Relaxed structures: Pca21 Bi2MoO6(100) on F-43m BeTe(110)

1 cell of Bi2MoO6(100) on 4 of BeTe(110), with [001] along [001]; the film is strained by +3.1% and −1.4% in the plane and +0.7% along its normal. The learned potential PET-MAD placed the film on the substrate, for up to three pairs of terminations. DFT then relaxed up to 6 Å on each side of the interface, with the rest of the substrate held and the rest of the film rigid, and the same atoms of each slab alone.

The interface (40 Be, 28 Bi, 14 Mo, 84 O and 40 Te atoms), relaxed in r2SCAN+rVV10:
206
Lattice="0 5.6448 0 -15.966 0 0 0 0 53.76" pbc="T T F"
Te -15.961 1.301 7.424
Te -11.969 1.301 7.424
Te -7.978 1.301 7.424
Te -3.986 1.301 7.424
Be -13.965 2.413 8.065
Be -9.974 2.413 8.065
Be -5.982 2.413 8.065
Be -1.99 2.413 8.065
Be -15.964 0.013 9.505
Be -11.972 0.013 9.505
Be -7.981 0.013 9.505
Be -3.989 0.013 9.505
Te -13.968 4.237 9.588
Te -9.976 4.237 9.588
Te -5.985 4.237 9.588
Te -1.993 4.237 9.588
Te -15.964 1.399 11.552
Te -11.973 1.399 11.552
Te -7.981 1.399 11.552
Te -3.989 1.399 11.552
Be -13.968 2.812 11.579
Be -9.977 2.812 11.579
Be -5.985 2.812 11.579
Be -1.994 2.812 11.579
Be -11.975 0 13.549
Be -7.983 0 13.549
Be -3.991 0 13.549
Be 0 0 13.549
Te -13.97 4.234 13.549
Te -9.979 4.234 13.549
Te -5.987 4.234 13.549
Te -1.996 4.234 13.549
Te -11.975 1.411 15.544
Te -7.983 1.411 15.544
Te -3.991 1.411 15.544
Te 0 1.411 15.544
Be -13.97 2.822 15.544
Be -9.979 2.822 15.544
Be -5.987 2.822 15.544
Be -1.996 2.822 15.544
Be -11.975 0 17.54
Be -7.983 0 17.54
Be -3.991 0 17.54
Be 0 0 17.54
Te -13.97 4.234 17.54
Te -9.979 4.234 17.54
Te -5.987 4.234 17.54
Te -1.996 4.234 17.54
Te -11.975 1.411 19.536
Te -7.983 1.411 19.536
Te -3.991 1.411 19.536
Te 0 1.411 19.536
Be -13.97 2.822 19.536
Be -9.979 2.822 19.536
Be -5.987 2.822 19.536
Be -1.996 2.822 19.536
Be -15.964 0.009 21.55
Te -13.961 4.246 21.549
Te -9.989 4.236 21.545
Te -6.001 4.228 21.49
Te -1.988 4.239 21.504
Be -8.003 5.635 21.535
Be -3.987 5.615 21.474
Be -11.966 0.026 21.575
Te -3.98 1.373 23.418
Be -6.014 2.715 23.392
Te -8.015 1.38 23.545
Te -0.035 1.448 23.532
Be -13.983 2.79 23.525
Be -2.003 2.836 23.485
Te -11.946 1.461 23.598
Be -9.953 2.871 23.573
Te -5.997 4.101 25.33
Be -3.946 5.465 25.306
Te -14.01 4.431 25.401
Te -1.95 4.105 25.535
Be -0.094 0.134 25.632
Be -11.895 0.137 25.713
Be -7.911 0.063 25.668
Te -9.966 4.2 25.658
O -4.093 0.638 26.584
O -15.898 0.753 27.065
O -7.794 0.751 27.065
O -11.879 0.956 27.068
Bi -7.168 2.744 27.779
O -13.331 3.135 28.076
Bi -1.045 2.192 28.244
Mo -4.272 0.634 28.34
Bi -14.41 5.236 28.276
Mo -11.871 2.197 28.383
O -5.199 2.184 28.466
Bi -9.18 0 28.688
O -2.442 0.527 28.72
O -10.128 2.546 28.666
O -5.285 4.92 28.673
O -15.796 4.056 29.465
O -7.827 1.359 29.742
O -12.353 1.312 29.833
O -7.964 4.222 29.816
O -11.877 4.257 29.797
O -15.814 1.19 29.858
O -2.506 3.124 30.333
O -4.242 0.912 30.473
O -10.109 0.366 30.881
Bi -1.044 5.165 30.894
Bi -9.032 2.562 31.122
Mo -11.779 5.279 31.213
Bi -6.622 5.351 31.188
Bi -14.563 2.315 31.32
Mo -3.906 2.469 31.257
O -5.547 3.184 31.361
O -13.535 0.044 31.64
O -15.824 3.985 32.393
O -11.415 4.053 32.427
O -7.821 1.326 32.499
O -3.443 4.43 32.451
O -15.837 1.145 32.615
O -7.822 4.098 32.604
O -3.499 1.679 32.773
O -11.498 1.2 32.902
O -5.547 0.248 33.603
O -13.505 2.974 33.578
Bi -6.549 2.456 33.847
Bi -14.533 5.221 33.839
Mo -3.808 5.349 33.915
Mo -11.769 2.534 34.015
Bi -1.042 2.381 34.089
Bi -9.028 5.259 34.074
O -10.026 3.088 34.286
O -2.085 0.177 34.367
O -4.15 4.045 35.048
O -12.072 4.536 35.128
O -7.77 1.27 35.284
O -15.748 4.017 35.272
O -15.742 1.197 35.406
O -7.768 4.08 35.397
O -4.154 1.221 35.627
O -12.062 1.716 35.562
O -2.087 3 36.306
O -10.032 0.264 36.405
Bi -9.031 2.436 36.613
Bi -1.046 5.201 36.587
Mo -11.775 5.357 36.673
Mo -3.812 2.526 36.758
Bi -6.546 5.275 36.827
Bi -14.525 2.393 36.851
O -13.512 0.157 37.108
O -5.553 3.068 37.068
O -11.506 4.022 37.784
O -3.493 4.497 37.902
O -7.813 1.252 38.035
O -15.803 4.009 38.032
O -15.802 1.178 38.158
O -7.814 4.082 38.156
O -3.499 1.679 38.282
O -11.498 1.2 38.412
O -5.547 0.248 39.112
O -13.505 2.974 39.087
Bi -14.533 5.221 39.349
Bi -6.549 2.456 39.357
Mo -3.808 5.349 39.424
Mo -11.769 2.534 39.525
Bi -1.042 2.381 39.599
Bi -9.028 5.259 39.584
O -10.026 3.088 39.796
O -2.085 0.177 39.877
O -4.15 4.045 40.557
O -12.072 4.536 40.638
O -7.77 1.27 40.793
O -15.748 4.017 40.781
O -15.729 1.162 40.941
O -7.769 4.108 40.934
O -4.181 1.275 41.017
O -12.104 1.706 41.059
O -9.986 0.265 41.747
O -2.069 2.933 41.815
Bi -1.084 5.154 42.057
Bi -9.079 2.342 42.162
Mo -3.855 2.55 42.191
Mo -11.726 5.369 42.172
Bi -6.645 5.3 42.336
Bi -14.516 2.176 42.453
O -5.576 3.152 42.546
O -13.423 0.179 42.79
O -11.337 4.051 43.217
O -3.359 4.463 43.411
O -15.885 3.934 43.538
O -7.765 1.254 43.607
O -11.128 1.316 43.749
O -3.685 1.61 43.656
O -7.827 4.06 43.745
O -15.883 1.133 43.833
Bi -6.327 2.422 44.734
O -13.38 3.059 44.687
Bi -1.313 2.469 44.832
Mo -3.763 5.165 45.031
O -5.487 0.113 45.072
Mo -11.74 2.333 45.067
Bi -14.769 4.75 45.152
Bi -8.689 4.68 45.587
O -2.377 0.444 45.674
O -10.47 3.447 45.708
O -3.817 3.736 45.993
O -15.932 3.365 46.181
O -12.066 1.232 46.318
O -7.652 3.078 46.282

The strained slab of Pca21 Bi2MoO6(100) alone (28 Bi, 14 Mo and 84 O atoms), relaxed in r2SCAN+rVV10:
126
Lattice="0 5.6448 0 -15.966 0 0 0 0 33.6" pbc="T T F"
O -7.98 0.159 7.235
O -3.56 4.009 7.2
O -15.644 0.425 7.349
O -11.833 0.852 7.515
O -5.175 0.56 7.808
Bi -6.965 1.779 7.908
O -13.295 3.185 7.888
Bi -0.823 1.844 8.341
O -10.135 2.89 8.343
Mo -3.887 5.112 8.447
Mo -11.852 2.286 8.464
Bi -14.289 5.212 8.703
O -2.245 0.206 8.807
Bi -9.298 5.149 8.784
O -15.68 3.882 9.71
O -7.784 1.164 9.772
O -4.466 4.078 9.768
O -11.883 4.395 9.825
O -7.847 3.985 9.876
O -15.705 1.048 9.986
O -12.168 1.604 10.104
O -4.299 1.154 10.278
O -2.189 2.924 10.697
O -10.016 0.241 11.017
Bi -1.084 4.919 11.069
Bi -8.968 2.393 11.186
Mo -3.881 2.467 11.322
Bi -6.544 5.095 11.332
Mo -11.75 5.297 11.317
Bi -14.525 2.263 11.457
O -13.545 0.032 11.641
O -5.605 3.035 11.773
O -11.463 3.99 12.462
O -3.454 4.419 12.484
O -7.827 1.215 12.575
O -15.833 3.9 12.568
O -15.814 1.09 12.746
O -7.882 3.994 12.685
O -3.519 1.612 12.842
O -11.518 1.134 12.971
O -13.525 2.908 13.646
O -5.567 0.182 13.672
Bi -6.569 2.39 13.916
Bi -14.553 5.155 13.908
Mo -3.827 5.282 13.984
Mo -11.789 2.468 14.084
Bi -9.048 5.193 14.143
Bi -1.062 2.315 14.158
O -2.104 0.11 14.436
O -10.046 3.021 14.355
O -4.17 3.978 15.117
O -12.092 4.47 15.197
O -15.768 3.95 15.341
O -7.789 1.203 15.353
O -15.761 1.131 15.475
O -7.788 4.014 15.466
O -12.082 1.649 15.631
O -4.174 1.155 15.696
O -2.107 2.933 16.375
O -10.052 0.197 16.474
Bi -9.051 2.369 16.682
Bi -1.066 5.135 16.656
Mo -11.795 5.29 16.742
Mo -3.832 2.46 16.827
Bi -14.545 2.327 16.92
Bi -6.566 5.209 16.896
O -5.573 3.001 17.137
O -13.532 0.09 17.177
O -11.526 3.955 17.854
O -3.513 4.431 17.971
O -7.833 1.186 18.103
O -15.823 3.943 18.101
O -15.822 1.111 18.227
O -7.834 4.016 18.224
O -3.519 1.612 18.351
O -11.518 1.134 18.481
O -5.567 0.182 19.181
O -13.525 2.908 19.156
Bi -6.569 2.39 19.426
Bi -14.553 5.155 19.418
Mo -3.827 5.282 19.493
Mo -11.789 2.468 19.594
Bi -1.062 2.315 19.668
Bi -9.048 5.193 19.653
O -2.104 0.11 19.946
O -10.046 3.021 19.865
O -4.17 3.978 20.626
O -12.092 4.47 20.707
O -7.789 1.203 20.862
O -15.768 3.95 20.85
O -15.749 1.096 21.01
O -7.789 4.042 21.003
O -4.201 1.208 21.086
O -12.124 1.639 21.128
O -10.006 0.199 21.816
O -2.089 2.867 21.884
Bi -1.104 5.088 22.126
Bi -9.099 2.276 22.232
Mo -11.746 5.303 22.241
Mo -3.874 2.484 22.261
Bi -6.665 5.234 22.405
Bi -14.536 2.11 22.522
O -5.596 3.086 22.615
O -13.443 0.113 22.858
O -11.357 3.985 23.286
O -3.379 4.397 23.48
O -15.905 3.868 23.607
O -7.785 1.187 23.676
O -3.705 1.543 23.725
O -11.148 1.249 23.818
O -7.846 3.993 23.814
O -15.903 1.067 23.902
Bi -6.346 2.356 24.803
O -13.4 2.993 24.756
Bi -1.333 2.403 24.901
O -5.507 0.047 25.141
Mo -11.759 2.267 25.136
Mo -3.783 5.099 25.1
Bi -14.788 4.683 25.221
O -2.397 0.378 25.743
Bi -8.709 4.614 25.656
O -10.49 3.38 25.777
O -3.837 3.669 26.062
O -15.952 3.299 26.25
O -12.086 1.165 26.387
O -7.672 3.012 26.351

The interface (40 Be, 28 Bi, 14 Mo, 84 O and 40 Te atoms), relaxed in r2SCAN+rVV10:
206
Lattice="0 5.6448 0 -15.966 0 0 0 0 53.76" pbc="T T F"
Te -15.961 1.301 7.34
Te -11.969 1.301 7.34
Te -7.978 1.301 7.34
Te -3.986 1.301 7.34
Be -13.965 2.413 7.981
Be -9.974 2.413 7.981
Be -5.982 2.413 7.981
Be -1.99 2.413 7.981
Be -15.964 0.013 9.421
Be -11.972 0.013 9.421
Be -7.981 0.013 9.421
Be -3.989 0.013 9.421
Te -13.968 4.237 9.504
Te -9.976 4.237 9.504
Te -5.985 4.237 9.504
Te -1.993 4.237 9.504
Te -15.964 1.399 11.468
Te -11.973 1.399 11.468
Te -7.981 1.399 11.468
Te -3.989 1.399 11.468
Be -13.968 2.812 11.495
Be -9.977 2.812 11.495
Be -5.985 2.812 11.495
Be -1.994 2.812 11.495
Be -11.975 0 13.465
Be -7.983 0 13.465
Be -3.991 0 13.465
Be 0 0 13.465
Te -13.97 4.234 13.465
Te -9.979 4.234 13.465
Te -5.987 4.234 13.465
Te -1.996 4.234 13.465
Te -11.975 1.411 15.46
Te -7.983 1.411 15.46
Te -3.991 1.411 15.46
Te 0 1.411 15.46
Be -13.97 2.822 15.46
Be -9.979 2.822 15.46
Be -5.987 2.822 15.46
Be -1.996 2.822 15.46
Be -11.975 0 17.456
Be -7.983 0 17.456
Be -3.991 0 17.456
Be 0 0 17.456
Te -13.97 4.234 17.456
Te -9.979 4.234 17.456
Te -5.987 4.234 17.456
Te -1.996 4.234 17.456
Te -11.975 1.411 19.452
Te -7.983 1.411 19.452
Te -3.991 1.411 19.452
Te 0 1.411 19.452
Be -13.97 2.822 19.452
Be -9.979 2.822 19.452
Be -5.987 2.822 19.452
Be -1.996 2.822 19.452
Be -15.939 0.006 21.45
Be -7.995 0.004 21.439
Te -9.986 4.25 21.447
Te -5.986 4.242 21.427
Te -1.986 4.236 21.413
Te -13.956 4.257 21.441
Be -11.978 0.037 21.482
Be -3.987 5.64 21.472
Be -1.979 2.731 23.328
Te -15.901 1.436 23.427
Te -7.992 1.453 23.434
Be -5.951 2.799 23.377
Te -3.992 1.388 23.509
Te -12.002 1.475 23.469
Be -13.941 2.92 23.477
Be -10.04 2.868 23.469
Be -7.991 5.289 24.988
Te -1.89 4.278 25.151
Te -5.973 4.089 25.403
Te -10.076 4.331 25.446
Be -15.838 0.094 25.486
Te -13.906 4.251 25.529
Be -4.003 5.573 25.583
Be -12.054 0.312 25.661
O -0.008 0.84 26.855
O -11.984 1.097 26.985
O -3.852 0.092 27.159
Bi -3.206 3.681 27.686
O -7.926 4.819 27.874
O -9.424 2.503 28.022
Bi -10.517 0.538 28.31
O -1.434 4.701 28.344
Mo -0.076 0.219 28.528
Bi -13.153 3.155 28.65
O -6.264 2.767 28.697
Mo -7.987 3.326 28.73
Bi -5.367 0.465 28.792
O -14.342 5.341 28.793
O -0.474 1.624 29.508
O -4.021 4.557 29.736
O -11.788 1.651 29.772
O -11.856 4.465 29.779
O -8.176 1.19 29.856
O -3.984 1.663 29.914
O -8.341 3.932 30.384
O -0.184 4.596 30.414
O -14.217 2.652 30.632
O -6.197 5.421 30.973
Bi -13.083 0.467 31.115
Bi -5.127 3.275 31.131
Mo -7.943 0.309 31.345
Bi -2.738 0.454 31.299
Mo -15.928 3.145 31.338
Bi -10.653 3.336 31.41
O -1.679 2.618 31.637
O -9.723 5.553 31.739
O -15.52 1.217 32.486
O -7.612 1.62 32.474
O -3.912 4.412 32.548
O -11.961 1.665 32.58
O -3.956 1.603 32.702
O -11.998 4.53 32.661
O -15.591 3.997 32.845
O -7.624 4.475 32.975
O -9.631 2.701 33.65
O -1.673 5.427 33.675
Bi -10.659 0.454 33.912
Bi -2.675 3.219 33.92
Mo -15.9 0.327 33.987
Bi -5.154 0.416 34.147
Mo -7.895 3.141 34.088
Bi -13.134 3.294 34.162
O -6.152 2.587 34.359
O -14.177 5.498 34.44
O -0.276 1.63 35.12
O -8.198 1.139 35.201
O -11.874 1.658 35.344
O -3.896 4.405 35.356
O -3.894 1.595 35.469
O -11.868 4.478 35.479
O -8.188 3.959 35.635
O -0.28 4.454 35.7
O -14.179 2.676 36.379
O -6.158 5.411 36.477
Mo -7.901 0.319 36.746
Bi -13.138 0.474 36.659
Bi -5.157 3.239 36.686
Mo -15.904 3.149 36.831
Bi -2.672 0.4 36.9
Bi -10.651 3.282 36.924
O -1.679 2.607 37.141
O -9.638 5.518 37.181
O -7.632 1.654 37.857
O -15.585 1.178 37.975
O -11.929 1.666 38.104
O -3.939 4.423 38.107
O -3.94 1.593 38.228
O -11.928 4.497 38.231
O -15.591 3.997 38.355
O -7.624 4.475 38.485
O -9.631 2.701 39.16
O -1.673 5.427 39.185
Bi -10.659 0.454 39.422
Bi -2.675 3.219 39.43
Mo -15.9 0.327 39.497
Mo -7.895 3.141 39.597
Bi -5.154 0.416 39.657
Bi -13.134 3.294 39.672
O -6.152 2.587 39.868
O -14.177 5.498 39.949
O -0.276 1.63 40.63
O -8.198 1.139 40.71
O -11.874 1.658 40.854
O -3.896 4.405 40.866
O -3.888 1.583 41.004
O -11.86 4.466 41.005
O -8.198 3.957 41.133
O -0.293 4.413 41.191
O -14.135 2.694 41.806
O -6.104 5.475 41.82
Mo -7.872 0.276 42.231
Bi -13.188 0.531 42.165
Bi -5.249 3.341 42.197
Mo -15.849 3.142 42.348
Bi -2.792 0.361 42.426
Bi -10.729 3.253 42.45
O -1.597 2.539 42.793
O -9.6 5.403 42.768
O -7.629 1.575 43.346
O -15.355 1.214 43.482
O -11.952 1.662 43.691
O -7.249 4.377 43.744
O -3.97 4.434 43.665
O -4.016 1.635 43.797
O -15.449 4.066 43.776
O -11.999 4.523 43.771
Bi -10.637 0.386 44.835
O -9.608 3.02 44.847
Bi -2.631 3.177 44.844
O -1.645 0.001 44.902
Mo -15.945 0.634 45.068
Mo -7.918 3.515 45.157
Bi -13.181 3.849 45.498
Bi -5.091 0.944 45.562
O -6.766 2.269 45.801
O -0.156 2.081 45.977
O -14.706 5.322 45.972
O -8.032 4.745 46.341
O -11.939 5.24 46.327
O -3.948 2.417 46.369

The strained slab of Pca21 Bi2MoO6(100) alone (28 Bi, 14 Mo and 84 O atoms), relaxed in r2SCAN+rVV10:
126
Lattice="0 5.6448 0 -15.966 0 0 0 0 33.6" pbc="T T F"
O -15.767 2.012 7.245
O -11.902 2.494 7.247
O -3.914 5.388 7.239
O -9.129 2.614 7.647
O -7.696 5.011 7.608
O -1.094 5.198 7.792
Bi -2.79 3.9 8.014
Bi -10.651 1.133 8.071
Mo -15.884 0.785 8.426
Mo -7.857 3.563 8.513
O -6.178 2.947 8.64
O -14.191 0.282 8.718
Bi -13.177 3.339 8.74
Bi -5.23 0.5 8.763
O -8.293 1.332 9.796
O -0.557 1.656 9.849
O -11.773 1.825 9.82
O -3.813 4.586 9.806
O -3.868 1.736 9.913
O -11.841 4.598 9.875
O -8.413 4.135 10.116
O -0.21 4.51 10.23
O -14.185 2.702 10.791
O -6.219 5.469 10.841
Bi -13.049 0.555 11.141
Mo -7.949 0.428 11.246
Bi -5.043 3.316 11.176
Mo -15.918 3.214 11.343
Bi -2.596 0.621 11.383
Bi -10.615 3.464 11.414
O -1.705 2.745 11.774
O -9.673 5.635 11.754
O -7.562 1.718 12.388
O -15.548 1.281 12.49
O -11.923 1.757 12.59
O -3.926 4.518 12.589
O -3.966 1.72 12.695
O -11.958 4.622 12.7
O -15.578 4.095 12.852
O -7.611 4.574 12.981
O -9.618 2.8 13.657
O -1.66 5.525 13.682
Bi -10.646 0.552 13.918
Bi -2.662 3.318 13.926
Mo -15.887 0.425 13.994
Mo -7.882 3.24 14.094
Bi -5.141 0.515 14.153
Bi -13.121 3.393 14.168
O -6.139 2.686 14.365
O -14.164 5.597 14.446
O -0.263 1.729 15.127
O -8.185 1.238 15.207
O -11.861 1.757 15.351
O -3.883 4.504 15.363
O -3.881 1.693 15.476
O -11.855 4.577 15.485
O -8.175 4.058 15.642
O -0.267 4.553 15.706
O -14.166 2.774 16.385
O -6.145 5.51 16.484
Bi -13.125 0.573 16.666
Bi -5.144 3.338 16.692
Mo -7.888 0.417 16.752
Mo -15.891 3.247 16.837
Bi -2.659 0.499 16.906
Bi -10.638 3.381 16.93
O -1.666 2.706 17.147
O -9.625 5.617 17.187
O -7.619 1.752 17.864
O -15.572 1.276 17.981
O -11.916 1.765 18.111
O -3.926 4.521 18.113
O -3.927 1.691 18.235
O -11.915 4.596 18.238
O -15.578 4.095 18.361
O -7.611 4.574 18.491
O -9.618 2.8 19.166
O -1.66 5.525 19.192
Bi -10.646 0.552 19.428
Bi -2.662 3.318 19.436
Mo -15.887 0.425 19.503
Mo -7.882 3.24 19.604
Bi -5.141 0.515 19.663
Bi -13.121 3.393 19.678
O -6.139 2.686 19.875
O -14.164 5.597 19.956
O -0.263 1.729 20.636
O -8.185 1.238 20.717
O -11.861 1.757 20.86
O -3.883 4.504 20.872
O -3.875 1.681 21.01
O -11.847 4.565 21.012
O -8.185 4.056 21.14
O -0.28 4.511 21.197
O -14.122 2.793 21.813
O -6.091 5.574 21.826
Mo -7.859 0.374 22.238
Bi -13.175 0.63 22.171
Bi -5.236 3.44 22.204
Bi -2.779 0.46 22.432
Mo -15.836 3.241 22.355
Bi -10.716 3.352 22.456
O -1.584 2.638 22.8
O -9.587 5.502 22.774
O -7.616 1.674 23.352
O -15.342 1.313 23.488
O -11.939 1.761 23.697
O -3.957 4.532 23.671
O -4.003 1.734 23.803
O -15.436 4.165 23.783
O -7.236 4.476 23.751
O -11.986 4.622 23.777
Bi -10.624 0.484 24.841
O -1.632 0.1 24.909
O -9.595 3.119 24.853
Bi -2.618 3.276 24.85
Mo -15.932 0.733 25.075
Mo -7.905 3.614 25.163
Bi -13.168 3.948 25.504
Bi -5.078 1.043 25.568
O -6.753 2.368 25.807
O -0.143 2.179 25.983
O -14.693 5.421 25.979
O -8.019 4.843 26.347
O -11.926 5.339 26.334
O -3.935 2.516 26.376

The interface (40 Be, 28 Bi, 14 Mo, 84 O and 40 Te atoms), relaxed in r2SCAN+rVV10:
206
Lattice="0 5.6448 0 -15.966 0 0 0 0 53.76" pbc="T T F"
Te -15.961 1.301 6.609
Te -11.969 1.301 6.609
Te -7.978 1.301 6.609
Te -3.986 1.301 6.609
Be -13.965 2.413 7.25
Be -9.974 2.413 7.25
Be -5.982 2.413 7.25
Be -1.99 2.413 7.25
Be -15.964 0.013 8.691
Be -11.972 0.013 8.691
Be -7.981 0.013 8.691
Be -3.989 0.013 8.691
Te -13.968 4.237 8.774
Te -9.976 4.237 8.774
Te -5.985 4.237 8.774
Te -1.993 4.237 8.774
Te -15.964 1.399 10.738
Te -11.973 1.399 10.738
Te -7.981 1.399 10.738
Te -3.989 1.399 10.738
Be -13.968 2.812 10.764
Be -9.977 2.812 10.764
Be -5.985 2.812 10.764
Be -1.994 2.812 10.764
Be -11.975 0 12.734
Be -7.983 0 12.734
Be -3.991 0 12.734
Be 0 0 12.734
Te -13.97 4.234 12.734
Te -9.979 4.234 12.734
Te -5.987 4.234 12.734
Te -1.996 4.234 12.734
Te -11.975 1.411 14.73
Te -7.983 1.411 14.73
Te -3.991 1.411 14.73
Te 0 1.411 14.73
Be -13.97 2.822 14.73
Be -9.979 2.822 14.73
Be -5.987 2.822 14.73
Be -1.996 2.822 14.73
Be -11.975 0 16.726
Be -7.983 0 16.726
Be -3.991 0 16.726
Be 0 0 16.726
Te -13.97 4.234 16.726
Te -9.979 4.234 16.726
Te -5.987 4.234 16.726
Te -1.996 4.234 16.726
Te -11.975 1.411 18.722
Te -7.983 1.411 18.722
Te -3.991 1.411 18.722
Te 0 1.411 18.722
Be -13.97 2.822 18.722
Be -9.979 2.822 18.722
Be -5.987 2.822 18.722
Be -1.996 2.822 18.722
Be -7.978 0.009 20.71
Be -3.987 0.002 20.71
Te -13.966 4.231 20.686
Te -9.962 4.224 20.717
Te -5.982 4.24 20.741
Te -2 4.217 20.729
Be -11.957 5.622 20.689
Be -0.005 5.624 20.699
Be -13.953 2.742 22.602
Te -15.945 1.363 22.686
Te -11.966 1.374 22.657
Te -3.991 1.445 22.724
Te -7.97 1.466 22.713
Be -10.025 2.831 22.738
Be -1.934 2.798 22.739
Be -5.979 2.884 22.794
Be -7.904 5.343 24.283
Be -4.07 5.333 24.314
Te -13.94 3.911 24.669
Te -9.977 4.303 24.718
Te -1.985 4.27 24.722
Be -15.758 5.562 24.681
Be -12.153 5.623 24.672
Te -5.99 4.141 24.941
O -12.542 0.844 25.909
O -15.438 0.694 25.984
Mo -13.938 0.505 27.029
Bi -0.666 3.276 27.362
Bi -11.08 3.189 27.485
O -14.107 1.969 27.924
O -12.685 5.003 28.046
O -15.003 4.847 28.12
O -9.811 1.828 28.522
O -1.856 1.951 28.53
O -1.819 4.631 28.501
O -9.877 4.522 28.581
O -6.061 2.08 28.952
O -4.476 5.435 29.127
O -12.311 2.879 29.492
Mo -13.795 3.902 29.46
Bi -3.187 3.451 29.739
Bi -10.874 0.451 29.82
Mo -5.836 0.642 29.888
Bi -0.842 0.56 29.895
Bi -8.551 3.303 29.937
O -15.297 3.121 29.982
O -7.488 5.572 30.012
O -13.465 5.022 30.742
O -9.756 1.732 31.222
O -2.013 1.868 31.242
O -5.484 4.149 31.165
O -1.985 4.66 31.152
O -9.805 4.576 31.295
O -5.371 1.308 31.506
O -13.522 1.904 31.77
O -7.547 2.694 32.278
O -15.528 5.612 32.259
Bi -0.624 3.542 32.518
Bi -8.528 0.595 32.592
Mo -5.824 3.27 32.622
Mo -13.793 0.497 32.712
Bi -3.154 0.719 32.8
Bi -11.055 3.435 32.788
O -12.03 5.542 33
O -4.089 2.808 33.08
O -14.076 4.093 33.842
O -6.154 4.585 33.761
O -9.774 1.715 33.997
O -1.786 4.612 33.985
O -1.78 1.787 34.12
O -9.772 4.549 34.11
O -14.066 1.269 34.276
O -6.159 1.763 34.34
O -4.091 5.63 35.02
O -12.036 2.721 35.118
Bi -11.036 0.549 35.327
Bi -3.05 3.428 35.3
Mo -13.779 3.273 35.387
Mo -5.816 0.458 35.472
Bi -8.55 3.354 35.541
Bi -0.564 0.591 35.565
O -15.516 2.828 35.822
O -7.557 5.561 35.781
O -13.51 4.608 36.498
O -5.497 4.132 36.616
O -9.817 1.732 36.748
O -1.841 4.62 36.745
O -1.84 1.807 36.872
O -9.818 4.547 36.869
O -5.504 1.306 36.996
O -13.502 1.784 37.126
O -15.509 0.01 37.801
O -7.551 2.736 37.826
Bi -8.553 0.528 38.071
Mo -5.812 3.281 38.138
Bi -0.572 3.408 38.062
Mo -13.773 0.45 38.238
Bi -3.046 0.603 38.312
Bi -11.033 3.37 38.297
O -12.03 5.542 38.509
O -4.089 2.808 38.59
O -6.154 4.585 39.271
O -14.076 4.093 39.351
O -9.774 1.715 39.507
O -1.786 4.612 39.495
O -1.78 1.787 39.629
O -9.772 4.549 39.62
O -14.066 1.269 39.786
O -6.159 1.763 39.85
O -4.091 5.63 40.529
O -12.036 2.721 40.628
Bi -11.036 0.549 40.836
Bi -3.05 3.428 40.81
Mo -13.779 3.273 40.897
Mo -5.792 0.449 40.991
Bi -8.521 3.379 41.048
Bi -0.698 0.541 41.073
O -15.465 2.814 41.384
O -7.521 5.498 41.382
O -5.335 4.094 42.062
O -13.37 4.566 42.065
O -9.797 1.715 42.288
O -1.967 4.643 42.3
O -1.965 1.761 42.442
O -9.792 4.518 42.395
O -5.415 1.304 42.459
O -13.429 1.688 42.657
O -15.526 5.539 43.029
O -7.452 2.7 43.493
Bi -8.53 0.448 43.64
Mo -13.917 0.36 43.673
Mo -5.794 3.426 43.66
Bi -0.656 3.49 43.678
Bi -10.905 3.254 43.842
Bi -3.04 0.737 43.996
O -4.39 2.642 44.449
O -12.25 5.545 44.421
O -6.072 4.853 44.598
O -14.42 4.088 44.79
O -9.864 1.669 44.987
O -1.442 5.005 45.019
O -14.648 1.228 45.108
O -9.799 4.606 45.103
O -1.677 1.98 45.266
Bi -11.044 0.364 46.137
O -12.314 2.501 46.152
Bi -0.419 0.711 46.337
Mo -13.836 3.431 46.371
O -15.182 2.694 47.246
O -13.407 4.863 47.246
